Relaxed point defects in ZnAlSbTe (R3m)

Each is one defect in a periodic cell, named by the atoms that it adds and removes. Nearby atoms may have rearranged, and its site needn't be the most stable one. Unless it was free, the lattice is the bulk crystal's, which may come from another functional.

Mo in place of one Al atom (Al11MoSb12Te12Zn12, charge +3), loosely relaxed in r2SCAN+rVV10:
48
Lattice="-8.6607 2.5001 -7.0657 -2.1652 -8.7504 -7.0657 -10.8258 1.2501 7.0657" pbc="T T T"
Sb -10.78 -6.23 -11.496
Al -10.862 -3.731 -10.65
Te -4.319 -7.501 -8
Te -6.505 -3.76 -7.984
Te -15.142 -3.748 -7.958
Te -10.809 -3.721 -7.982
Te -8.649 -0.004 -8.004
Zn -12.954 -5.002 -7.177
Zn -17.255 -5.067 -7.067
Zn -8.666 -5.001 -7.142
Zn -4.345 -5.013 -7.084
Zn -6.506 -1.265 -7.082
Zn -10.827 -1.227 -7.075
Zn -8.742 2.443 -7.025
Sb -12.894 -5.089 -4.477
Sb -17.307 -5.022 -4.465
Sb -4.353 -4.986 -4.481
Sb -15.218 -1.291 -4.486
Sb -6.488 -1.276 -4.479
Sb -19.496 -1.241 -4.466
Sb -10.824 -1.233 -4.473
Sb -12.972 2.49 -4.479
Sb -8.665 -5 -4.43
Al -15.177 -6.319 -3.58
Al -6.447 -6.309 -3.552
Al -17.37 -2.534 -3.583
Al -4.336 -2.508 -3.569
Al -13.002 -2.447 -3.593
Al -8.68 -2.427 -3.552
Al -15.108 1.205 -3.594
Al -6.49 1.207 -3.579
Al -10.803 1.262 -3.598
Mo -10.771 -6.226 -3.472
Te -15.169 1.227 -0.951
Te -10.831 -6.257 -0.855
Te -13.015 -2.508 -0.949
Te -8.648 -2.493 -0.893
Te -4.323 -2.499 -0.921
Te -10.813 1.254 -0.923
Te -6.463 1.251 -0.911
Zn -12.996 -0.007 -0.062
Zn -8.641 0.024 -0.106
Zn -10.849 -3.67 -0.004
Zn -6.478 -3.743 -0.014
Zn -4.313 -0.015 -0.016
Sb -13.011 -0.019 2.545
Sb -8.681 0.122 2.592
Al -10.886 -1.247 3.481

Mo in place of one Al atom (Al11MoSb12Te12Zn12, charge +1, atomic moments summing to 1.8 μB), loosely relaxed in r2SCAN+rVV10:
48
Lattice="-8.6607 2.5001 -7.0657 -2.1652 -8.7504 -7.0657 -10.8258 1.2501 7.0657" pbc="T T T"
Sb -10.813 -6.246 -11.501
Al -10.828 -3.736 -10.667
Te -4.328 -7.507 -8.002
Te -15.143 -3.754 -7.976
Te -6.5 -3.759 -7.999
Te -10.816 -3.739 -8.004
Te -8.66 0 -8
Zn -12.962 -5.017 -7.121
Zn -8.666 -5.006 -7.125
Zn -4.338 -5.011 -7.078
Zn -6.503 -1.26 -7.079
Zn -10.829 -1.244 -7.07
Zn -17.267 -5.054 -7.046
Zn -8.722 2.462 -7.031
Sb -12.95 -5.05 -4.483
Sb -8.624 -4.984 -4.478
Sb -4.334 -4.999 -4.475
Sb -15.168 -1.261 -4.469
Sb -6.493 -1.262 -4.476
Sb -10.835 -1.249 -4.469
Sb -12.993 2.485 -4.47
Sb -17.296 -5.012 -4.448
Sb -19.479 -1.226 -4.448
Al -15.145 -6.298 -3.591
Al -6.464 -6.286 -3.576
Al -17.325 -2.506 -3.601
Al -12.995 -2.504 -3.611
Al -8.672 -2.462 -3.577
Al -4.344 -2.512 -3.587
Al -15.157 1.242 -3.609
Al -10.825 1.247 -3.608
Al -6.483 1.233 -3.603
Mo -10.765 -6.221 -3.456
Te -13.004 -2.515 -0.952
Te -15.164 1.233 -0.951
Te -8.654 -2.491 -0.914
Te -4.329 -2.502 -0.933
Te -10.836 1.242 -0.948
Te -6.481 1.248 -0.939
Te -10.822 -6.253 -0.801
Zn -8.66 0.027 -0.059
Zn -10.837 -3.684 0.019
Zn -6.491 -3.748 0
Zn -13.003 -0.02 -0.032
Zn -4.328 -0.008 -0.007
Sb -13.017 -0.02 2.572
Sb -8.678 0.052 2.581
Al -10.856 -1.221 3.476

Mo in place of one Al atom (Al11MoSb12Te12Zn12, charge -1), loosely relaxed in r2SCAN+rVV10:
48
Lattice="-8.6607 2.5001 -7.0657 -2.1652 -8.7504 -7.0657 -10.8258 1.2501 7.0657" pbc="T T T"
Sb -10.844 -6.283 -11.499
Al -10.817 -3.772 -10.666
Te -4.326 -7.524 -8.006
Te -15.16 -3.768 -8.014
Te -10.823 -3.765 -8.013
Te -6.493 -3.765 -8.014
Te -8.664 -0.006 -8.005
Zn -17.318 -5.02 -7.059
Zn -13 -5.008 -7.069
Zn -8.653 -5.006 -7.066
Zn -10.824 -1.266 -7.07
Zn -8.665 2.486 -7.036
Sb -17.314 -5.02 -4.455
Sb -12.951 -5.033 -4.463
Sb -8.697 -5.046 -4.461
Sb -4.312 -5.01 -4.474
Sb -19.483 -1.266 -4.455
Sb -15.147 -1.267 -4.481
Sb -10.821 -1.267 -4.462
Sb -6.481 -1.261 -4.474
Sb -12.987 2.486 -4.463
Al -15.137 -6.264 -3.614
Al -6.493 -6.245 -3.623
Al -17.307 -2.512 -3.617
Al -12.99 -2.528 -3.629
Al -8.642 -2.534 -3.626
Al -4.319 -2.512 -3.605
Al -15.162 1.233 -3.63
Al -10.843 1.222 -3.588
Al -6.49 1.237 -3.6
Mo -10.821 -6.269 -3.502
Te -12.989 -2.52 -0.956
Te -8.664 -2.52 -0.951
Te -15.152 1.233 -0.956
Te -10.828 -6.27 -0.87
Te -4.329 -2.515 -0.942
Te -10.833 1.231 -0.934
Te -6.494 1.239 -0.946
Zn -15.153 -3.77 -0.018
Zn -10.828 -3.761 0.007
Zn -6.506 -3.772 -0.017
Zn -17.322 -0.01 -0.018
Zn -13.002 -0.029 -0.014
Zn -8.661 -0.026 -0.01
Zn -4.332 -0.011 -0.004
Sb -12.992 -0.02 2.592
Sb -8.653 0.016 2.599
Al -10.812 -1.258 3.452

Mo in place of one Al atom (Al11MoSb12Te12Zn12, charge -3, atomic moments summing to 3.2 μB), loosely relaxed in r2SCAN+rVV10:
48
Lattice="-8.6607 2.5001 -7.0657 -2.1652 -8.7504 -7.0657 -10.8258 1.2501 7.0657" pbc="T T T"
Sb -10.879 -6.287 -11.422
Al -10.812 -3.756 -10.644
Te -15.213 -3.742 -8.093
Te -4.301 -7.504 -7.997
Te -10.83 -3.757 -8
Te -6.441 -3.726 -8.025
Te -8.644 0.021 -7.993
Zn -13.077 -4.953 -7.083
Zn -8.608 -4.976 -7.094
Zn -15.184 -1.276 -7.071
Zn -10.816 -1.249 -7.076
Zn -17.319 -4.987 -7.003
Zn -8.678 2.489 -6.954
Sb -8.765 -5.056 -4.53
Sb -12.976 -4.993 -4.513
Sb -4.286 -4.974 -4.459
Sb -10.82 -1.27 -4.47
Sb -15.128 -1.237 -4.463
Sb -6.446 -1.237 -4.454
Sb -13.002 2.516 -4.469
Sb -17.323 -5.015 -4.399
Sb -19.502 -1.247 -4.4
Al -6.544 -6.173 -3.725
Al -8.621 -2.578 -3.724
Al -12.984 -2.543 -3.657
Al -15.184 1.275 -3.652
Al -15.105 -6.213 -3.621
Al -17.3 -2.487 -3.634
Al -4.273 -2.473 -3.602
Al -10.891 1.212 -3.572
Al -6.488 1.257 -3.579
Mo -10.881 -6.301 -3.385
Te -8.672 -2.566 -1.026
Te -12.955 -2.506 -0.966
Te -15.139 1.276 -0.962
Te -4.336 -2.503 -0.94
Te -10.833 1.245 -0.92
Te -6.502 1.24 -0.937
Te -10.852 -6.272 -0.671
Zn -15.11 -3.741 -0.005
Zn -8.663 -0.107 -0.026
Zn -17.286 0.024 0.001
Zn -13.005 -0.015 0
Zn -4.323 0.009 -0.009
Zn -10.812 -3.762 0.062
Sb -8.648 -0.017 2.545
Sb -12.964 0.011 2.613
Al -10.771 -1.23 3.45

Mo in place of one Al atom (Al11MoSb12Te12Zn12, charge -2, atomic moments summing to 2.5 μB), loosely relaxed in r2SCAN+rVV10:
48
Lattice="-8.6607 2.5001 -7.0657 -2.1652 -8.7504 -7.0657 -10.8258 1.2501 7.0657" pbc="T T T"
Sb -10.849 -6.283 -11.443
Al -10.814 -3.742 -10.672
Te -15.211 -3.766 -8.079
Te -4.323 -7.521 -7.999
Te -10.831 -3.76 -8.026
Te -6.452 -3.748 -8.039
Te -8.656 -0.005 -7.993
Zn -8.624 -4.994 -7.151
Zn -13.052 -4.964 -7.08
Zn -10.829 -1.267 -7.074
Zn -17.322 -5.033 -7.033
Zn -8.728 2.45 -6.967
Sb -8.781 -5.079 -4.578
Sb -12.9 -4.992 -4.494
Sb -4.325 -5.001 -4.464
Sb -15.139 -1.26 -4.491
Sb -10.831 -1.265 -4.467
Sb -6.476 -1.273 -4.464
Sb -12.994 2.479 -4.468
Sb -17.279 -5.03 -4.428
Sb -19.475 -1.227 -4.425
Al -6.567 -6.225 -3.703
Al -8.66 -2.593 -3.699
Al -15.073 -6.231 -3.617
Al -17.298 -2.505 -3.641
Al -12.998 -2.536 -3.642
Al -4.294 -2.498 -3.611
Al -15.172 1.232 -3.64
Al -10.859 1.216 -3.56
Al -6.466 1.229 -3.607
Mo -10.828 -6.279 -3.363
Te -8.682 -2.568 -1.009
Te -12.982 -2.513 -0.959
Te -4.336 -2.52 -0.952
Te -15.148 1.236 -0.959
Te -6.492 1.227 -0.961
Te -10.825 1.234 -0.91
Te -10.87 -6.293 -0.66
Zn -15.132 -3.764 -0.004
Zn -10.839 -3.76 0.036
Zn -6.522 -3.788 -0.029
Zn -8.646 -0.096 -0.015
Zn -17.305 -0.006 -0.005
Zn -12.998 -0.022 -0.001
Zn -4.335 -0.017 -0.009
Sb -12.968 -0.006 2.609
Sb -8.595 0.03 2.57
Al -10.756 -1.218 3.455

Mo in place of one Al atom (Al11MoSb12Te12Zn12, atomic moments summing to 2.4 μB), loosely relaxed in r2SCAN+rVV10:
48
Lattice="-8.6607 2.5001 -7.0657 -2.1652 -8.7504 -7.0657 -10.8258 1.2501 7.0657" pbc="T T T"
Sb -10.806 -6.242 -11.506
Al -10.828 -3.735 -10.659
Te -4.325 -7.505 -7.997
Te -15.165 -3.761 -8.004
Te -6.507 -3.761 -7.998
Te -10.823 -3.746 -7.998
Te -8.656 0.011 -7.994
Zn -17.319 -5.026 -7.054
Zn -12.994 -4.997 -7.084
Zn -8.668 -5.017 -7.09
Zn -10.827 -1.244 -7.068
Zn -8.674 2.496 -7.041
Sb -8.67 -5.015 -4.465
Sb -4.333 -4.997 -4.47
Sb -13.004 -4.905 -4.464
Sb -15.177 -1.267 -4.479
Sb -6.492 -1.264 -4.472
Sb -10.827 -1.237 -4.464
Sb -12.977 2.482 -4.467
Sb -17.303 -5.013 -4.45
Sb -19.486 -1.226 -4.441
Mo -10.872 -6.287 -3.553
Al -6.492 -6.27 -3.605
Al -15.127 -6.245 -3.594
Al -17.331 -2.508 -3.6
Al -8.671 -2.501 -3.605
Al -4.32 -2.498 -3.6
Al -13.014 -2.441 -3.599
Al -15.114 1.194 -3.601
Al -6.481 1.232 -3.6
Al -10.807 1.256 -3.594
Te -10.816 -6.238 -0.862
Te -12.997 -2.499 -0.938
Te -8.667 -2.515 -0.94
Te -4.331 -2.506 -0.94
Te -15.153 1.237 -0.94
Te -6.49 1.237 -0.94
Te -10.82 1.251 -0.929
Zn -15.162 -3.755 -0.01
Zn -6.503 -3.763 -0.015
Zn -10.841 -3.73 0.023
Zn -17.324 -0.007 -0.012
Zn -12.994 -0.008 -0.005
Zn -8.658 -0.017 -0.029
Zn -4.329 -0.012 -0.006
Sb -8.58 -0.07 2.59
Sb -12.978 0.005 2.601
Al -10.803 -1.225 3.476

Mo in place of one Al atom (Al11MoSb12Te12Zn12, charge +2, atomic moments summing to 1.1 μB), loosely relaxed in r2SCAN+rVV10:
48
Lattice="-8.6607 2.5001 -7.0657 -2.1652 -8.7504 -7.0657 -10.8258 1.2501 7.0657" pbc="T T T"
Sb -10.811 -6.244 -11.504
Al -10.853 -3.739 -10.667
Te -4.325 -7.502 -8.008
Te -15.134 -3.752 -7.964
Te -6.495 -3.752 -7.996
Te -10.812 -3.731 -8.001
Te -8.654 -0.001 -8.006
Zn -17.259 -5.057 -7.063
Zn -12.954 -5.013 -7.145
Zn -8.661 -4.999 -7.138
Zn -10.828 -1.237 -7.074
Zn -8.731 2.457 -7.036
Sb -17.3 -5.016 -4.461
Sb -12.936 -5.037 -4.476
Sb -8.653 -4.993 -4.473
Sb -4.352 -4.998 -4.479
Sb -15.186 -1.268 -4.476
Sb -6.503 -1.27 -4.478
Sb -19.489 -1.227 -4.463
Sb -10.836 -1.238 -4.472
Sb -12.986 2.488 -4.477
Al -15.158 -6.31 -3.595
Al -6.475 -6.297 -3.565
Al -17.35 -2.518 -3.597
Al -13.01 -2.486 -3.609
Al -8.689 -2.455 -3.567
Al -4.355 -2.516 -3.582
Al -15.149 1.225 -3.605
Al -6.497 1.22 -3.601
Al -10.825 1.253 -3.587
Mo -10.785 -6.232 -3.455
Te -13.007 -2.508 -0.952
Te -8.652 -2.482 -0.902
Te -4.33 -2.502 -0.926
Te -15.159 1.234 -0.949
Te -10.835 1.244 -0.935
Te -6.476 1.253 -0.934
Te -10.826 -6.252 -0.808
Zn -8.655 0.03 -0.078
Zn -15.167 -3.763 -0.021
Zn -10.847 -3.674 0.001
Zn -6.492 -3.746 -0.008
Zn -17.329 -0.007 -0.02
Zn -13.005 -0.019 -0.034
Zn -4.326 -0.009 -0.015
Sb -13.027 -0.028 2.57
Sb -8.659 0.061 2.587
Al -10.87 -1.227 3.472

Mo in place of one Al atom (Al11MoSb12Te12Zn12, charge +1, atomic moments summing to 1.8 μB), loosely relaxed in HSE06:
48
Lattice="-8.6607 2.5001 -7.0657 -2.1652 -8.7504 -7.0657 -10.8258 1.2501 7.0657" pbc="T T T"
Sb -10.818 -6.247 -11.497
Al -10.825 -3.738 -10.667
Te -4.326 -7.509 -8.01
Te -15.142 -3.753 -7.994
Te -6.505 -3.763 -8.011
Te -10.82 -3.746 -8.01
Te -8.658 0 -8.008
Zn -17.268 -5.05 -7.052
Zn -12.966 -5.021 -7.11
Zn -8.671 -5.011 -7.112
Zn -4.342 -5.013 -7.073
Zn -15.15 -1.251 -7.061
Zn -6.505 -1.265 -7.073
Zn -10.83 -1.248 -7.071
Zn -8.712 2.466 -7.036
Sb -12.936 -5.053 -4.466
Sb -8.64 -4.991 -4.456
Sb -4.335 -5.004 -4.461
Sb -15.154 -1.252 -4.455
Sb -6.496 -1.257 -4.461
Sb -10.838 -1.25 -4.461
Sb -12.996 2.485 -4.462
Sb -17.295 -5.009 -4.444
Sb -19.478 -1.227 -4.443
Al -15.138 -6.289 -3.591
Al -6.471 -6.285 -3.58
Al -17.316 -2.5 -3.605
Al -12.991 -2.511 -3.61
Al -8.675 -2.466 -3.581
Al -4.342 -2.511 -3.593
Al -10.826 1.248 -3.607
Al -6.483 1.241 -3.603
Al -15.163 1.252 -3.61
Mo -10.766 -6.219 -3.466
Te -13.004 -2.515 -0.959
Te -15.169 1.235 -0.959
Te -10.833 1.241 -0.952
Te -10.817 -6.253 -0.858
Te -8.653 -2.493 -0.927
Te -4.33 -2.506 -0.946
Te -6.485 1.246 -0.946
Zn -10.836 -3.691 0.015
Zn -13.006 -0.018 -0.027
Zn -8.662 0.026 -0.044
Zn -4.33 -0.013 -0.007
Sb -13.012 -0.015 2.586
Sb -8.679 0.068 2.603
Al -10.849 -1.219 3.477

Mo in place of one Al atom (Al11MoSb12Te12Zn12, atomic moments summing to 2.5 μB), relaxed in HSE06:
48
Lattice="-8.6607 2.5001 -7.0657 -2.1652 -8.7504 -7.0657 -10.8258 1.2501 7.0657" pbc="T T T"
Sb -10.817 -6.245 -11.502
Al -10.827 -3.739 -10.66
Te -4.321 -7.503 -8.007
Te -15.162 -3.763 -8.019
Te -6.508 -3.763 -8.008
Te -10.829 -3.746 -8.006
Te -8.651 0.01 -8.006
Zn -17.323 -5.023 -7.062
Zn -12.994 -4.997 -7.065
Zn -8.676 -5.018 -7.082
Zn -4.336 -5.005 -7.069
Zn -6.498 -1.261 -7.07
Zn -10.826 -1.245 -7.067
Zn -8.668 2.497 -7.046
Sb -8.688 -5.024 -4.453
Sb -4.334 -5 -4.455
Sb -15.164 -1.259 -4.465
Sb -6.494 -1.261 -4.456
Sb -10.828 -1.236 -4.455
Sb -12.978 2.487 -4.458
Sb -17.31 -5.012 -4.448
Sb -12.997 -4.907 -4.44
Sb -19.489 -1.233 -4.441
Mo -10.875 -6.287 -3.569
Al -6.503 -6.263 -3.609
Al -15.127 -6.234 -3.597
Al -17.324 -2.504 -3.604
Al -8.672 -2.511 -3.611
Al -4.314 -2.495 -3.603
Al -13.007 -2.446 -3.597
Al -15.114 1.203 -3.6
Al -6.487 1.239 -3.6
Al -10.81 1.257 -3.588
Te -8.668 -2.513 -0.956
Te -4.334 -2.511 -0.95
Te -10.818 -6.243 -0.916
Te -12.997 -2.498 -0.945
Te -15.155 1.238 -0.948
Te -6.489 1.237 -0.945
Te -10.814 1.251 -0.928
Zn -6.506 -3.765 -0.01
Zn -10.841 -3.741 0.012
Zn -12.993 -0.006 0.001
Zn -8.654 -0.019 -0.011
Zn -4.326 -0.015 -0.005
Sb -8.575 -0.06 2.614
Sb -12.968 0.012 2.614
Al -10.792 -1.229 3.471

Mo in place of one Al atom (Al11MoSb12Te12Zn12, charge -1), loosely relaxed in HSE06:
48
Lattice="-8.6607 2.5001 -7.0657 -2.1652 -8.7504 -7.0657 -10.8258 1.2501 7.0657" pbc="T T T"
Sb -10.848 -6.28 -11.498
Al -10.812 -3.771 -10.661
Te -4.326 -7.524 -8.016
Te -15.162 -3.768 -8.039
Te -10.825 -3.771 -8.012
Te -6.491 -3.765 -8.033
Te -8.662 -0.011 -8.017
Zn -17.322 -5.019 -7.061
Zn -13.01 -5.009 -7.058
Zn -8.649 -5.011 -7.06
Zn -15.17 -1.277 -7.08
Zn -10.823 -1.27 -7.068
Zn -8.66 2.485 -7.043
Sb -12.935 -5.037 -4.454
Sb -8.707 -5.045 -4.46
Sb -4.31 -5.017 -4.462
Sb -15.138 -1.256 -4.469
Sb -10.826 -1.274 -4.453
Sb -6.484 -1.252 -4.462
Sb -12.995 2.487 -4.452
Sb -17.313 -5.02 -4.448
Sb -19.483 -1.259 -4.446
Al -15.125 -6.25 -3.618
Al -6.505 -6.239 -3.635
Al -17.301 -2.506 -3.625
Al -12.995 -2.541 -3.631
Al -8.642 -2.542 -3.635
Al -4.32 -2.512 -3.61
Al -15.179 1.242 -3.631
Al -10.845 1.221 -3.588
Al -6.492 1.245 -3.597
Mo -10.817 -6.268 -3.487
Te -12.986 -2.519 -0.962
Te -8.663 -2.525 -0.972
Te -4.331 -2.519 -0.953
Te -15.153 1.234 -0.963
Te -10.828 -6.27 -0.884
Te -10.829 1.23 -0.939
Te -6.497 1.234 -0.948
Zn -15.154 -3.771 -0.014
Zn -10.825 -3.77 0.007
Zn -17.322 -0.013 -0.014
Zn -13.002 -0.027 -0.007
Zn -8.662 -0.038 0.005
Zn -4.332 -0.015 -0.001
Sb -12.988 -0.014 2.608
Sb -8.652 0.035 2.61
Al -10.797 -1.249 3.448

Mo in place of one Al atom (Al11MoSb12Te12Zn12, charge -2, atomic moments summing to 2.5 μB), relaxed in HSE06:
48
Lattice="-8.6607 2.5001 -7.0657 -2.1652 -8.7504 -7.0657 -10.8258 1.2501 7.0657" pbc="T T T"
Sb -10.858 -6.285 -11.435
Al -10.81 -3.747 -10.666
Te -15.199 -3.77 -8.092
Te -6.462 -3.753 -8.056
Te -4.317 -7.519 -8.009
Te -10.834 -3.765 -8.023
Te -8.653 -0.006 -8.008
Zn -13.051 -4.972 -7.058
Zn -8.632 -5.002 -7.136
Zn -10.825 -1.269 -7.072
Zn -17.327 -5.024 -7.04
Zn -8.724 2.448 -6.966
Sb -8.794 -5.086 -4.571
Sb -12.892 -4.989 -4.472
Sb -4.32 -5.008 -4.453
Sb -15.127 -1.253 -4.478
Sb -10.826 -1.27 -4.458
Sb -6.479 -1.262 -4.454
Sb -12.997 2.487 -4.46
Sb -17.285 -5.03 -4.427
Sb -19.48 -1.23 -4.422
Al -6.576 -6.213 -3.709
Al -8.655 -2.605 -3.708
Al -15.068 -6.217 -3.623
Al -17.294 -2.501 -3.65
Al -12.992 -2.539 -3.645
Al -4.293 -2.497 -3.617
Al -15.174 1.24 -3.644
Al -10.863 1.216 -3.562
Al -6.47 1.239 -3.601
Mo -10.821 -6.273 -3.374
Te -8.683 -2.556 -1.027
Te -12.976 -2.52 -0.969
Te -4.339 -2.526 -0.961
Te -15.147 1.24 -0.968
Te -6.497 1.221 -0.958
Te -10.829 1.233 -0.917
Te -10.88 -6.299 -0.69
Zn -15.136 -3.762 -0.003
Zn -10.832 -3.771 0.031
Zn -6.532 -3.79 -0.026
Zn -8.654 -0.092 0.004
Zn -17.305 -0.009 -0.004
Zn -13 -0.027 0.002
Zn -4.331 -0.02 -0.008
Sb -12.962 0.001 2.62
Sb -8.591 0.037 2.591
Al -10.744 -1.219 3.446

Mo in place of one Al atom (Al11MoSb12Te12Zn12, charge +3), relaxed in HSE06:
48
Lattice="-8.6607 2.5001 -7.0657 -2.1652 -8.7504 -7.0657 -10.8258 1.2501 7.0657" pbc="T T T"
Sb -10.778 -6.227 -11.495
Al -10.857 -3.73 -10.654
Te -4.317 -7.495 -8.018
Te -6.516 -3.765 -7.987
Te -15.141 -3.745 -7.964
Te -10.811 -3.719 -7.989
Te -8.645 -0.002 -8.018
Zn -12.95 -5.01 -7.178
Zn -17.25 -5.073 -7.065
Zn -8.679 -5.012 -7.137
Zn -4.354 -5.012 -7.076
Zn -6.509 -1.271 -7.076
Zn -10.829 -1.223 -7.076
Zn -8.749 2.441 -7.027
Sb -17.314 -5.012 -4.457
Sb -4.354 -4.991 -4.467
Sb -15.204 -1.285 -4.47
Sb -6.492 -1.276 -4.467
Sb -19.49 -1.248 -4.461
Sb -10.826 -1.229 -4.467
Sb -12.97 2.487 -4.47
Sb -12.881 -5.097 -4.446
Sb -8.677 -5.006 -4.392
Al -15.189 -6.322 -3.584
Al -17.357 -2.525 -3.58
Al -4.341 -2.511 -3.578
Al -12.992 -2.442 -3.591
Al -15.099 1.21 -3.594
Al -6.49 1.21 -3.585
Al -10.795 1.266 -3.606
Al -6.441 -6.316 -3.549
Mo -10.773 -6.225 -3.495
Al -8.685 -2.416 -3.549
Te -13.019 -2.512 -0.958
Te -15.172 1.225 -0.96
Te -10.829 -6.26 -0.922
Te -8.645 -2.493 -0.899
Te -4.322 -2.5 -0.939
Te -10.819 1.249 -0.937
Te -6.456 1.245 -0.92
Zn -8.643 0.034 -0.11
Zn -10.849 -3.666 -0.004
Zn -6.47 -3.739 -0.005
Zn -12.999 -0.012 -0.049
Zn -4.305 -0.023 -0.013
Sb -13.015 -0.021 2.56
Sb -8.684 0.138 2.621
Al -10.897 -1.253 3.48

Mo in place of one Al atom (Al11MoSb12Te12Zn12, charge -3, atomic moments summing to 3.4 μB), relaxed in HSE06:
48
Lattice="-8.6607 2.5001 -7.0657 -2.1652 -8.7504 -7.0657 -10.8258 1.2501 7.0657" pbc="T T T"
Zn -10.836 -6.259 -14.019
Sb -10.881 -6.286 -11.414
Al -10.806 -3.755 -10.64
Te -15.21 -3.742 -8.099
Te -4.299 -7.505 -8.004
Te -10.838 -3.76 -8.002
Te -6.45 -3.732 -8.043
Te -8.643 0.023 -8.003
Zn -13.078 -4.962 -7.075
Zn -8.618 -4.978 -7.092
Zn -15.186 -1.274 -7.065
Zn -10.812 -1.252 -7.075
Zn -17.324 -4.988 -7.009
Sb -12.979 -4.989 -4.504
Sb -8.746 -5.044 -4.529
Sb -10.824 -1.278 -4.462
Sb -13.012 2.517 -4.464
Sb -17.318 -5.022 -4.395
Sb -4.286 -4.983 -4.44
Sb -19.504 -1.243 -4.395
Sb -15.113 -1.228 -4.448
Sb -6.452 -1.225 -4.44
Al -6.549 -6.177 -3.724
Al -8.624 -2.575 -3.726
Al -12.978 -2.548 -3.655
Al -15.186 1.283 -3.651
Al -15.102 -6.207 -3.623
Al -17.294 -2.484 -3.647
Al -4.271 -2.47 -3.608
Al -10.895 1.212 -3.58
Al -6.485 1.268 -3.574
Mo -10.869 -6.295 -3.401
Te -8.674 -2.56 -1.037
Te -12.956 -2.512 -0.972
Te -4.332 -2.51 -0.95
Te -15.144 1.275 -0.969
Te -10.838 1.238 -0.929
Te -6.506 1.239 -0.935
Te -10.85 -6.27 -0.695
Zn -15.117 -3.742 0.004
Zn -8.668 -0.104 -0.014
Zn -17.292 0.019 0.005
Zn -13.01 -0.019 0.002
Zn -4.322 0.004 -0.011
Zn -10.812 -3.767 0.056
Sb -12.955 0.017 2.623
Sb -8.647 -0.021 2.558
Al -10.765 -1.232 3.445

Mo in place of one Al atom (Al11MoSb12Te12Zn12, charge +2, atomic moments summing to 1.2 μB), loosely relaxed in HSE06:
48
Lattice="-8.6607 2.5001 -7.0657 -2.1652 -8.7504 -7.0657 -10.8258 1.2501 7.0657" pbc="T T T"
Sb -10.817 -6.245 -11.501
Al -10.852 -3.743 -10.666
Te -4.325 -7.505 -8.014
Te -15.134 -3.75 -7.985
Te -6.5 -3.757 -8.018
Te -10.81 -3.737 -8.007
Te -8.655 0.002 -8.011
Zn -17.265 -5.049 -7.067
Zn -12.958 -5.014 -7.126
Zn -8.663 -5.003 -7.115
Zn -4.348 -5.014 -7.085
Zn -6.508 -1.264 -7.084
Zn -10.831 -1.242 -7.078
Zn -8.716 2.465 -7.041
Sb -17.302 -5.011 -4.454
Sb -12.932 -5.042 -4.458
Sb -8.67 -5.002 -4.452
Sb -4.352 -5.003 -4.465
Sb -15.163 -1.255 -4.466
Sb -6.506 -1.266 -4.463
Sb -19.487 -1.231 -4.458
Sb -10.837 -1.239 -4.464
Sb -12.985 2.486 -4.463
Al -15.154 -6.299 -3.596
Al -6.49 -6.292 -3.575
Al -17.338 -2.509 -3.609
Al -13.005 -2.504 -3.61
Al -8.693 -2.469 -3.576
Al -4.351 -2.514 -3.594
Al -15.164 1.238 -3.609
Al -10.83 1.248 -3.578
Al -6.502 1.226 -3.6
Mo -10.786 -6.227 -3.467
Te -13.003 -2.509 -0.954
Te -15.163 1.24 -0.954
Te -10.82 -6.253 -0.861
Te -8.65 -2.482 -0.919
Te -4.331 -2.503 -0.942
Te -10.828 1.245 -0.93
Te -6.473 1.255 -0.942
Zn -8.652 0.031 -0.058
Zn -10.84 -3.688 -0.005
Zn -6.491 -3.748 -0.009
Zn -13.008 -0.017 -0.029
Zn -4.328 -0.014 -0.013
Sb -13.018 -0.019 2.586
Sb -8.665 0.071 2.608
Al -10.863 -1.229 3.472
